Mn2Ru3Zn (P-3m1)

Mn2Ru3Zn was built from Mn2Co3Ga (P-3m1; itself a constructed crystal) by replacing Ga by Zn, then replacing Co by Ru.

How was it computed?
The geometry is from r2SCAN (VASP, 500 eV cutoff) under symmetry constraints. Values from PBEsol (VASP) and the machine-learned potential PET-OMat-S follow a separate relaxation.

Computing times, on virtual CPUs of a shared Intel Xeon server
Method | k-points | One run
r2SCAN (VASP) | 9×9×3 | not given
PBEsol (VASP) | 9×9×3 | not given
PET-OMat-S | n/a | under 1 s on 1 CPU
PBEsol+DMFT (w2dynamics) | 10×10×4 | 12 min on 16 CPUs
One run is the wall time to compute the 12-atom cell from scratch, at fixed geometry with those k-points, plus any analysis of its bands, orbitals and charges, which differs between methods. DMFT's k-points and times are for primitive cells, which can have fewer atoms, and one run covers its bands and all the iterations of its loop.

r2SCAN tends to overstate a metal's moments. The formation energy's elemental references include antiferromagnetic fcc Mn. The density of states is a broadened average over interpolated bands, and can be 20% or more from the value at the Fermi level itself. Bulk Mn2Ru3Zn was computed with parallel spins. At its relaxed geometry under PBEsol, one antiparallel start ends about 25 meV per magnetic atom higher, and no other order was tried. That test may not hold for r2SCAN, which finds much larger moments.

Where are the atoms?
The crystal is trigonal (P-3m1). Its primitive cell in extended XYZ format, in Å:
12
Lattice="4.2288 0 0 -2.1144 3.6623 0 0 0 10.3658" pbc="T T T"
Mn 0 0 0
Mn 0 0 5.183
Mn 0 2.442 1.764
Mn 2.114 1.221 8.602
Ru 0 0 2.552
Ru 0 0 7.814
Ru 0 2.442 4.321
Ru 2.114 1.221 6.045
Ru 0 2.442 9.529
Ru 2.114 1.221 0.837
Zn 0 2.442 6.923
Zn 2.114 1.221 3.442

What does the calculation predict?
Property | Method and value
Formation energy (eV/atom) | PBEsol gives 0.055, PET-OMat-S gives 0.002
Spin moment per atom (μB) | PBEsol gives 0.76
Volume per atom (Å³) | PBEsol gives 12.79, PET-OMat-S gives 13.34
Bulk modulus (GPa) | PET-OMat-S gives 195
Density of states within 0.4 eV of E_F (states/eV per atom) | PBEsol gives 0.86

Dynamical mean-field theory (PBEsol+DMFT in w2dynamics; U = 6 eV and J = 0.76 eV on Mn d; U = 4.7 eV and J = 0.62 eV on Ru d) describes the paramagnet at 600 K. Such results depend on U and J. The paramagnet is a bad metal, in which d electrons of Mn scatter too strongly to form quasiparticles, so it has no mass enhancement. It has unscreened d moments of up to 3.0 μB.

What is known of its stability?
At 0 K, PET-OMat-S finds no imaginary vibration in a supercell of 48 atoms.